Relaxed crystal structures

LaAcTi2O6 (Imm2), relaxed in r2SCAN:
{"group": "Imm2", "cell": {"a": 5.615, "b": 7.917, "c": 5.689}, "sites": [["La", "2a", 0, 0, 0.493], ["Ac", "2b", 0, 0.5, 0.5042], ["Ti", "4d", 0, 0.2508, 0.0019], ["O", "2a", 0, 0, 0.9238], ["O", "2b", 0, 0.5, 0.0621], ["O", "8e", 0.2454, 0.2129, 0.256]]}
